Relaxed structures from a DFT study of Al on Ga's site at the perfect basal screw dislocation in GaN (P63mc)

They can include metastable forms and reference structures, such as a clean host or a free molecule. Learned potentials proposed many of the starting structures, and made any amorphous part.

The defect in the dipole's cell (AlGa287N288, charge -2), relaxed in r2SCAN:
576
Lattice="16.6421 -15.5336 1.5917 16.5744 15.5336 -1.592 0 0 12.7345" pbc="T T T"
N 23.271 7.434 -0.692
Ga 10.365 8.084 -0.626
N 12.208 7.452 -0.474
Ga 21.435 8.087 -0.519
N 21.437 10.041 -0.497
Ga 12.21 10.67 -0.487
N 21.43 4.876 -0.409
Ga 12.219 5.5 -0.417
N 17.738 7.459 -0.409
Ga 15.898 8.092 -0.4
N 15.9 10.042 -0.402
Ga 17.739 10.681 -0.398
Ga 21.417 2.924 -0.258
N 15.905 4.866 -0.314
Ga 17.741 5.509 -0.325
N 17.735 12.631 -0.323
Ga 15.896 13.267 -0.298
N 12.206 2.263 -0.183
N 17.724 2.276 -0.137
Ga 15.893 2.916 -0.146
N 15.928 -0.317 0.136
Ga 17.757 0.33 0.112
N 21.45 -0.313 0.199
Ga 12.239 0.318 0.18
N 3.859 2.275 0.207
Ga 29.741 2.913 0.193
N 17.769 -2.902 0.324
Ga 15.929 -2.266 0.299
Ga 23.256 0.365 0.267
N 26.003 2.249 0.347
N 12.246 -2.919 0.389
Ga 21.466 -2.266 0.418
N 10.43 -0.325 0.376
Ga 10.412 -2.269 0.532
N 23.299 -2.894 0.63
Ga 7.61 2.902 0.562
N 7.613 4.854 0.613
Ga 26.052 5.49 0.629
N 10.405 -5.502 0.651
Ga 23.309 -4.848 0.656
N 27.013 -5.498 0.94
Ga 6.701 -4.85 0.936
Ga 24.202 8.08 0.88
N 6.69 -2.896 0.962
Ga 24.217 2.903 1.015
N 24.221 4.853 0.979
Ga 9.444 5.49 0.966
N 9.432 7.444 0.952
Ga 27.021 -2.267 1.061
N 20.501 7.461 1.088
Ga 13.135 8.087 1.125
N 13.139 10.036 1.11
Ga 20.506 10.678 1.111
N 28.855 -2.917 1.203
Ga 4.855 -2.271 1.173
N 27.04 -0.324 1.216
N 9.394 2.248 1.245
N 13.148 4.861 1.199
Ga 20.503 5.512 1.183
N 14.976 7.455 1.192
Ga 18.663 8.095 1.176
N 18.664 10.046 1.185
Ga 14.976 10.676 1.191
Ga 6.645 0.351 1.313
N 18.665 4.873 1.272
Ga 14.982 5.504 1.264
N 14.975 12.626 1.278
Ga 18.659 13.268 1.277
N 4.837 -0.32 1.39
Ga 28.849 0.319 1.413
N 20.476 2.277 1.378
Ga 13.136 2.913 1.399
Ga 18.651 2.922 1.429
N 32.536 -0.317 1.456
Ga 1.148 0.329 1.48
N 14.97 2.272 1.461
N 15 -13.262 1.723
N 18.687 -0.314 1.728
Ga 15 0.323 1.71
Ga 20.513 0.342 1.743
Ga 18.679 -12.611 1.752
N 13.177 -0.322 1.787
N 28.812 2.263 1.776
Ga 4.795 2.926 1.839
N 18.697 -10.66 1.912
Ga 15.015 -10.03 1.92
N 15.009 -2.908 1.906
Ga 18.694 -2.264 1.907
Ga 26.984 2.907 1.944
N 13.181 -10.673 1.985
Ga 20.535 -10.021 1.999
N 15.009 -8.079 1.992
Ga 18.695 -7.437 2.008
N 18.698 -5.487 1.999
Ga 15.009 -4.857 1.993
N 20.531 -2.9 2.009
Ga 13.17 -2.271 1.954
N 24.297 -0.311 2.019
Ga 9.444 0.319 1.959
N 6.589 2.242 2.025
N 20.534 -8.071 2.095
Ga 13.168 -7.447 2.06
N 13.172 -5.498 2.074
Ga 20.539 -4.852 2.072
N 9.466 -8.091 2.234
N 9.464 -2.909 2.165
Ga 24.249 -2.253 2.231
N 26.997 4.851 2.18
Ga 6.664 5.489 2.194
Ga 24.236 -7.449 2.302
N 24.243 -5.493 2.27
Ga 9.472 -4.859 2.256
N 7.634 -5.497 2.505
Ga 26.08 -4.856 2.519
Ga 7.64 -2.257 2.543
N 23.269 7.443 2.495
N 26.072 -2.906 2.611
N 10.39 4.852 2.598
Ga 23.273 5.488 2.581
Ga 10.365 8.083 2.558
N 23.198 2.243 2.742
N 12.208 7.451 2.709
Ga 21.433 8.091 2.666
N 21.435 10.043 2.687
Ga 12.21 10.669 2.696
N 3.922 -2.903 2.765
Ga 29.778 -2.271 2.822
N 7.687 -0.314 2.752
Ga 26.053 0.32 2.818
Ga 10.377 2.907 2.834
N 21.429 4.878 2.775
Ga 12.22 5.5 2.767
N 17.738 7.459 2.775
Ga 15.899 8.092 2.784
N 15.9 10.042 2.781
Ga 17.74 10.681 2.786
Ga 21.405 2.927 2.934
N 15.906 4.866 2.869
Ga 17.742 5.509 2.858
N 17.735 12.631 2.861
Ga 15.896 13.267 2.886
N 2.076 -0.315 3.047
N 29.784 -0.322 2.989
Ga 3.902 0.34 3.03
N 12.206 2.263 3.001
N 17.727 2.276 3.045
Ga 15.895 2.916 3.037
Ga 31.608 0.323 3.066
N 17.756 -13.258 3.321
Ga 15.924 -12.618 3.33
N 15.929 -0.316 3.319
Ga 17.758 0.33 3.294
N 21.446 -0.319 3.384
Ga 12.239 0.318 3.363
N 3.858 2.275 3.391
Ga 29.742 2.912 3.378
N 15.938 -10.668 3.498
Ga 17.774 -10.024 3.509
N 17.769 -2.901 3.507
Ga 15.93 -2.266 3.482
Ga 23.254 0.353 3.457
N 26.003 2.247 3.534
N 21.463 -10.656 3.593
Ga 12.253 -10.034 3.602
N 17.771 -8.074 3.593
Ga 15.931 -7.441 3.584
N 15.934 -5.491 3.586
Ga 17.773 -4.852 3.582
N 12.247 -2.918 3.573
Ga 21.464 -2.269 3.602
N 10.43 -0.325 3.559
N 12.241 -8.083 3.659
Ga 21.466 -7.441 3.702
N 21.469 -5.488 3.68
Ga 12.243 -4.865 3.672
Ga 10.412 -2.269 3.715
Ga 7.61 2.902 3.745
Ga 10.399 -7.451 3.812
N 10.405 -5.5 3.836
Ga 23.309 -4.847 3.839
N 23.299 -2.893 3.813
N 7.613 4.854 3.797
Ga 26.051 5.489 3.812
N 23.302 -8.089 3.873
N 27.013 -5.499 4.124
Ga 6.701 -4.85 4.119
N 6.69 -2.896 4.145
Ga 9.444 5.49 4.149
N 9.431 7.444 4.136
Ga 24.202 8.084 4.065
Ga 27.021 -2.268 4.245
Ga 24.219 2.902 4.209
N 24.221 4.853 4.163
N 20.5 7.462 4.272
Ga 13.135 8.087 4.308
N 13.138 10.036 4.294
Ga 20.506 10.679 4.295
N 28.855 -2.918 4.387
Ga 4.855 -2.271 4.357
N 27.039 -0.325 4.4
N 9.394 2.248 4.429
N 13.149 4.861 4.383
Ga 14.983 5.504 4.448
Ga 20.502 5.513 4.369
N 14.976 7.454 4.376
Ga 18.662 8.096 4.36
N 18.664 10.046 4.369
Ga 14.976 10.676 4.375
Ga 6.645 0.351 4.497
N 18.664 4.873 4.456
N 14.975 12.625 4.462
Ga 18.659 13.268 4.46
N 4.837 -0.32 4.573
N 32.536 -0.317 4.64
Ga 28.848 0.318 4.596
N 14.971 2.272 4.644
N 20.47 2.276 4.568
Ga 13.136 2.913 4.582
Ga 18.648 2.923 4.616
Ga 1.148 0.329 4.664
N 15.002 -13.262 4.908
Ga 18.679 -12.611 4.935
N 18.686 -0.314 4.912
Ga 15.001 0.323 4.894
Ga 20.511 0.341 4.928
N 13.177 -0.322 4.97
N 28.813 2.262 4.961
Ga 4.795 2.926 5.023
N 18.697 -10.66 5.095
Ga 15.015 -10.03 5.104
N 15.009 -2.908 5.09
Ga 13.17 -2.271 5.138
Ga 18.693 -2.264 5.091
Ga 9.444 0.319 5.142
Ga 26.984 2.905 5.13
N 13.181 -10.674 5.17
Ga 20.535 -10.021 5.183
N 15.009 -8.08 5.176
Ga 13.168 -7.447 5.244
Ga 18.695 -7.438 5.192
N 18.698 -5.487 5.182
Ga 15.009 -4.857 5.177
N 20.53 -2.901 5.194
N 24.296 -0.313 5.204
N 6.589 2.242 5.208
N 20.534 -8.071 5.279
N 13.172 -5.498 5.258
Ga 20.539 -4.853 5.256
N 9.464 -2.909 5.349
N 9.465 -8.092 5.417
Ga 9.472 -4.858 5.441
Ga 24.249 -2.255 5.416
N 26.997 4.85 5.363
Ga 6.664 5.489 5.378
Ga 24.236 -7.448 5.486
N 24.242 -5.493 5.454
N 7.634 -5.495 5.689
Ga 26.08 -4.856 5.703
Ga 7.64 -2.257 5.726
N 23.269 7.442 5.679
Ga 10.365 8.084 5.741
N 26.072 -2.907 5.795
N 10.39 4.852 5.782
Ga 23.273 5.487 5.767
Ga 21.433 8.091 5.849
N 3.922 -2.902 5.949
N 7.687 -0.314 5.936
N 23.198 2.243 5.939
N 12.208 7.452 5.893
N 21.435 10.043 5.871
Ga 12.21 10.67 5.88
Ga 29.778 -2.271 6.006
Ga 26.052 0.32 6.001
Ga 10.377 2.907 6.018
N 21.429 4.877 5.959
Ga 12.22 5.5 5.951
Ga 17.742 5.509 6.043
N 17.738 7.459 5.959
Ga 15.899 8.092 5.968
N 15.9 10.042 5.965
Ga 17.74 10.681 5.97
N 17.735 12.631 6.044
Ga 21.405 2.927 6.121
N 15.906 4.866 6.054
Ga 15.896 13.267 6.069
N 2.076 -0.315 6.23
N 29.783 -0.323 6.173
Ga 3.902 0.34 6.214
Ga 31.607 0.323 6.25
N 12.206 2.263 6.184
N 17.726 2.276 6.231
Ga 15.894 2.916 6.222
N 17.756 -13.258 6.505
Ga 15.925 -12.618 6.515
N 15.929 -0.317 6.503
Ga 12.24 0.318 6.547
Ga 17.758 0.33 6.479
N 21.445 -0.319 6.568
Ga 23.253 0.352 6.643
N 3.859 2.275 6.575
Ga 29.74 2.912 6.563
N 15.938 -10.668 6.682
Ga 17.774 -10.024 6.693
N 17.769 -2.902 6.691
Ga 15.93 -2.266 6.666
N 10.431 -0.325 6.743
N 26.001 2.246 6.721
N 21.463 -10.656 6.776
Ga 12.253 -10.035 6.785
N 12.241 -8.084 6.843
N 17.771 -8.074 6.777
Ga 15.931 -7.441 6.768
N 15.934 -5.491 6.77
Ga 17.773 -4.852 6.765
N 12.246 -2.919 6.756
Ga 21.463 -2.269 6.786
Ga 21.466 -7.441 6.886
N 21.469 -5.488 6.864
Ga 12.243 -4.865 6.855
Ga 10.412 -2.269 6.899
Ga 7.611 2.902 6.929
Ga 10.399 -7.452 6.995
N 10.405 -5.501 7.019
Ga 23.309 -4.847 7.023
N 23.298 -2.893 6.998
N 7.613 4.854 6.98
Ga 26.052 5.486 6.996
N 23.302 -8.089 7.057
N 27.013 -5.498 7.308
Ga 6.701 -4.85 7.304
N 6.69 -2.896 7.329
N 24.221 4.852 7.348
Ga 9.444 5.49 7.333
N 9.431 7.444 7.319
Ga 24.202 8.08 7.251
Ga 27.019 -2.266 7.429
Ga 24.218 2.901 7.406
Ga 4.855 -2.271 7.541
N 20.501 7.461 7.456
Ga 13.135 8.088 7.492
Ga 18.663 8.096 7.544
N 13.138 10.037 7.477
Ga 20.506 10.679 7.479
N 28.854 -2.917 7.571
N 27.035 -0.323 7.586
N 9.394 2.248 7.612
N 13.148 4.861 7.566
N 18.665 4.873 7.64
Ga 14.982 5.504 7.632
Ga 20.504 5.512 7.553
N 14.976 7.455 7.56
N 18.664 10.046 7.553
Ga 14.976 10.676 7.559
N 14.975 12.626 7.645
Ga 18.659 13.268 7.644
Ga 6.645 0.351 7.68
N 4.837 -0.32 7.757
N 32.536 -0.317 7.823
Ga 1.149 0.329 7.848
Ga 28.846 0.318 7.781
N 14.97 2.272 7.828
N 20.473 2.276 7.756
Ga 13.136 2.913 7.766
Ga 18.65 2.923 7.801
N 15.001 -13.262 8.092
Ga 18.679 -12.611 8.119
N 18.685 -0.314 8.096
Ga 15 0.323 8.077
Ga 20.511 0.341 8.112
N 28.809 2.262 8.147
N 13.177 -0.323 8.154
Ga 4.795 2.926 8.207
N 18.697 -10.66 8.279
Ga 15.015 -10.031 8.288
N 15.009 -2.908 8.274
Ga 13.17 -2.271 8.322
Ga 18.693 -2.264 8.274
Ga 9.444 0.319 8.326
Ga 26.979 2.903 8.32
N 13.181 -10.674 8.354
Ga 20.535 -10.021 8.367
N 15.009 -8.08 8.36
Ga 13.168 -7.447 8.428
Ga 18.695 -7.437 8.376
N 13.172 -5.499 8.442
N 18.698 -5.487 8.366
Ga 15.009 -4.858 8.36
Ga 20.539 -4.853 8.439
N 20.53 -2.901 8.378
N 24.289 -0.307 8.389
N 6.589 2.242 8.392
N 20.534 -8.071 8.463
N 9.464 -2.909 8.532
N 26.997 4.848 8.548
N 9.466 -8.094 8.601
N 24.242 -5.493 8.637
Ga 9.472 -4.859 8.625
Ga 24.247 -2.251 8.6
Ga 6.664 5.489 8.562
Ga 24.236 -7.448 8.67
N 7.634 -5.497 8.873
Ga 26.08 -4.855 8.887
Ga 7.64 -2.257 8.91
N 23.27 7.436 8.865
Ga 10.365 8.084 8.925
N 26.07 -2.905 8.978
N 10.389 4.852 8.965
Ga 23.278 5.479 8.957
Ga 21.434 8.088 9.034
N 3.922 -2.903 9.132
N 7.687 -0.314 9.12
N 21.43 4.877 9.143
Ga 12.219 5.5 9.134
N 12.207 7.452 9.077
N 17.738 7.459 9.142
N 15.9 10.042 9.149
N 21.436 10.041 9.054
Ga 12.209 10.671 9.064
Ga 29.778 -2.271 9.189
Ga 26.045 0.328 9.185
N 23.214 2.263 9.158
Ga 10.377 2.907 9.201
N 15.905 4.866 9.237
Ga 17.741 5.509 9.226
Ga 15.898 8.093 9.151
Ga 17.74 10.681 9.153
N 17.735 12.631 9.228
Ga 21.41 2.925 9.309
Ga 15.896 13.267 9.253
N 2.077 -0.315 9.414
N 29.785 -0.322 9.356
Ga 3.902 0.34 9.398
Ga 31.608 0.323 9.432
N 12.206 2.263 9.368
N 17.724 2.276 9.414
Ga 15.893 2.916 9.405
N 17.756 -13.258 9.689
Ga 15.925 -12.618 9.698
N 15.928 -0.317 9.687
Ga 12.239 0.318 9.73
Ga 17.757 0.33 9.662
Ga 29.743 2.913 9.745
Ga 15.929 -2.266 9.85
N 21.445 -0.317 9.752
Ga 23.251 0.36 9.832
N 3.859 2.275 9.758
N 15.938 -10.668 9.866
Ga 17.774 -10.024 9.877
Ga 17.773 -4.852 9.949
N 12.246 -2.919 9.94
N 17.769 -2.902 9.874
N 10.43 -0.325 9.926
N 25.958 2.271 9.909
N 21.463 -10.656 9.96
Ga 12.252 -10.035 9.97
N 12.241 -8.084 10.027
N 17.772 -8.074 9.961
Ga 15.931 -7.441 9.951
N 15.934 -5.491 9.954
N 21.469 -5.488 10.048
Ga 12.243 -4.866 10.039
Ga 21.464 -2.268 9.969
Ga 21.466 -7.441 10.069
Ga 10.412 -2.269 10.082
Ga 7.61 2.902 10.112
N 23.302 -8.089 10.24
Ga 10.398 -7.455 10.18
N 10.405 -5.503 10.204
Ga 23.309 -4.847 10.207
N 23.298 -2.893 10.181
N 7.613 4.854 10.164
Ga 26.044 5.479 10.179
Ga 24.203 8.083 10.433
N 27.013 -5.498 10.491
Ga 6.701 -4.85 10.487
N 6.69 -2.896 10.513
N 24.223 4.799 10.53
Ga 9.444 5.49 10.517
N 9.431 7.444 10.503
Ga 27.019 -2.263 10.61
Al 24.223 2.898 10.561
N 20.5 7.46 10.64
Ga 4.855 -2.271 10.724
N 13.148 4.861 10.75
Ga 20.502 5.511 10.736
N 14.976 7.455 10.743
Ga 13.135 8.088 10.675
Ga 18.662 8.095 10.727
N 13.138 10.037 10.66
N 18.664 10.046 10.736
Ga 14.975 10.677 10.742
Ga 20.506 10.678 10.663
N 28.853 -2.916 10.754
N 27.037 -0.317 10.763
N 9.394 2.248 10.796
N 18.663 4.873 10.823
Ga 14.982 5.504 10.815
N 14.975 12.626 10.829
Ga 18.66 13.268 10.828
N 4.837 -0.32 10.941
Ga 6.645 0.351 10.864
N 20.466 2.275 10.935
Ga 13.135 2.913 10.95
N 32.536 -0.317 11.007
Ga 1.149 0.329 11.031
Ga 28.848 0.319 10.962
N 14.969 2.272 11.012
Ga 18.646 2.923 10.984
N 15.002 -13.262 11.275
Ga 18.679 -12.611 11.303
N 13.176 -0.323 11.337
N 18.684 -0.315 11.28
Ga 15 0.323 11.261
Ga 20.508 0.341 11.294
N 28.808 2.264 11.325
Ga 4.795 2.926 11.39
N 13.182 -10.673 11.537
N 18.697 -10.66 11.463
Ga 15.015 -10.03 11.471
N 15.009 -8.079 11.543
N 18.698 -5.486 11.55
Ga 15.009 -4.857 11.544
N 15.009 -2.908 11.457
Ga 13.169 -2.271 11.505
Ga 18.693 -2.265 11.458
Ga 9.444 0.319 11.51
Ga 26.983 2.91 11.492
Ga 20.535 -10.021 11.55
N 20.534 -8.071 11.646
Ga 13.168 -7.447 11.611
Ga 18.695 -7.437 11.559
N 13.172 -5.498 11.625
Ga 20.539 -4.852 11.623
N 20.531 -2.899 11.562
N 24.299 -0.313 11.572
N 6.589 2.242 11.576
N 9.464 -2.909 11.716
N 26.998 4.854 11.732
Ga 6.664 5.489 11.745
N 9.463 -8.099 11.785
N 24.243 -5.492 11.821
Ga 9.472 -4.858 11.808
Ga 24.249 -2.255 11.784
Ga 24.236 -7.448 11.853
N 7.634 -5.496 12.056
Ga 26.081 -4.855 12.07
Ga 7.64 -2.257 12.094
N 10.389 4.852 12.149
Ga 23.277 5.476 12.124
N 26.073 -2.905 12.161
N 23.223 2.26 12.249
N 3.922 -2.904 12.316
N 7.687 -0.314 12.303
Ga 29.778 -2.27 12.372
Ga 26.055 0.32 12.369
Ga 10.377 2.907 12.385
N 29.784 -0.321 12.539
N 2.077 -0.315 12.597
Ga 3.902 0.34 12.581
Ga 31.608 0.323 12.616
N 17.756 -13.258 12.872
Ga 15.925 -12.617 12.881
N 15.939 -10.667 13.049
N 21.463 -10.656 13.143
Ga 17.774 -10.024 13.06
N 17.772 -8.074 13.144
Ga 15.931 -7.441 13.135
N 15.934 -5.491 13.137
Ga 17.773 -4.852 13.133
Ga 12.253 -10.032 13.152
N 12.241 -8.083 13.21
N 21.469 -5.489 13.231
Ga 12.243 -4.866 13.222
Ga 21.466 -7.441 13.253
N 23.302 -8.089 13.424
Ga 10.398 -7.454 13.361
